Relaxed structures: ZnPS3 on PtSeS

In the stack, the two sheets are strained by up to about 3% to share a cell.

The stack (P14Pt19S61Se19Zn14), relaxed in r2SCAN+rVV10:
127
Lattice="15.7201 0 0 -7.8601 13.614 0 0 0 23.1708" pbc="T T F"
Se 2.07 0.235 7
Se 8.272 0.957 7.002
Se 14.478 1.674 6.999
Se 4.967 2.39 7.001
Se 11.165 3.108 7.001
Se 1.658 3.822 6.999
Se 7.86 4.54 7.001
Se -1.654 5.257 7.001
Se 4.554 5.971 7
Se 10.754 6.689 7.001
Se 1.243 7.406 7.003
Se 7.446 8.118 7.001
Se -2.069 8.838 7.004
Se 4.136 9.553 7.002
Se -5.38 10.267 7.001
Se 0.827 10.986 7.005
Se 7.028 11.7 7
Se -2.483 12.418 7.003
Se 3.72 13.137 7.001
Pt 15.719 -0.001 8.348
Pt 6.205 0.715 8.356
Pt 12.408 1.436 8.351
Pt 2.899 2.148 8.352
Pt 9.1 2.868 8.356
Pt -0.412 3.584 8.351
Pt 5.793 4.3 8.355
Pt 11.997 5.019 8.353
Pt 2.485 5.732 8.353
Pt 8.688 6.449 8.356
Pt -0.827 7.168 8.356
Pt 5.378 7.882 8.355
Pt -4.139 8.598 8.357
Pt 2.068 9.314 8.359
Pt 8.27 10.029 8.354
Pt -1.241 10.748 8.36
Pt 4.961 11.465 8.356
Pt -4.552 12.179 8.356
Pt 1.653 12.899 8.357
S 4.136 0.471 9.575
S 10.339 1.201 9.577
S 0.83 1.907 9.564
S 7.031 2.627 9.58
S 13.24 3.35 9.569
S 3.728 4.056 9.576
S 9.929 4.781 9.579
S 0.423 5.495 9.573
S 6.62 6.21 9.581
S -2.894 6.928 9.58
S 3.314 7.642 9.581
S 9.511 8.359 9.581
S 0.002 9.077 9.584
S 6.2 9.792 9.578
S -3.312 10.504 9.582
S 2.891 11.231 9.581
S -6.627 11.937 9.57
S -0.416 12.659 9.584
S 5.786 13.38 9.567
S 10.792 0.141 12.971
S 7.407 0.83 12.966
S 4.07 1.48 12.978
S 0.68 2.099 12.995
S 13.021 2.763 12.989
S 9.685 3.404 12.973
S 6.293 4.044 12.969
S 2.91 4.723 12.969
S -0.432 5.358 12.987
S 11.907 5.975 12.966
S 8.533 6.663 12.965
S 5.196 7.309 12.964
S 1.796 7.928 12.969
S -1.577 8.61 12.965
S -4.909 9.251 12.963
S 7.429 9.874 12.976
S 4.048 10.548 12.975
S 0.707 11.19 12.964
S -2.683 11.824 12.973
S -6.056 12.507 12.984
S 6.326 13.135 12.983
P 0.315 0.168 13.488
P 5.926 2.116 13.475
P 11.537 4.052 13.479
P 1.429 6.003 13.478
P 7.05 7.946 13.474
P -3.057 9.894 13.473
P 2.559 11.832 13.475
Zn 12.661 0.817 14.568
Zn 9.295 1.464 14.563
Zn 2.558 2.759 14.567
Zn -0.811 3.408 14.572
Zn 8.169 4.704 14.559
Zn 4.803 5.351 14.562
Zn -1.934 6.648 14.562
Zn 10.415 7.297 14.56
Zn 3.68 8.594 14.56
Zn 0.311 9.241 14.56
Zn 9.292 10.536 14.562
Zn 5.925 11.186 14.565
Zn -0.815 12.483 14.557
Zn -4.181 13.132 14.565
P 0.313 0.167 15.675
P 5.927 2.113 15.667
P 11.538 4.056 15.67
P 1.433 6.003 15.669
P 7.05 7.946 15.666
P -3.056 9.892 15.665
P 2.557 11.835 15.666
S 5.555 0.188 16.169
S 2.167 0.809 16.175
S 14.549 1.45 16.174
S 11.167 2.131 16.173
S 7.78 2.754 16.168
S 4.444 3.397 16.17
S 1.065 4.078 16.173
S -2.33 4.698 16.17
S 10.056 5.341 16.168
S 6.678 6.022 16.168
S 3.288 6.644 16.166
S -0.048 7.287 16.171
S -3.428 7.966 16.166
S 8.903 8.586 16.169
S 5.568 9.23 16.169
S 2.186 9.91 16.169
S -1.203 10.532 16.167
S -4.539 11.174 16.169
S 7.802 11.854 16.172
S 4.409 12.478 16.169
S 1.075 13.119 16.166
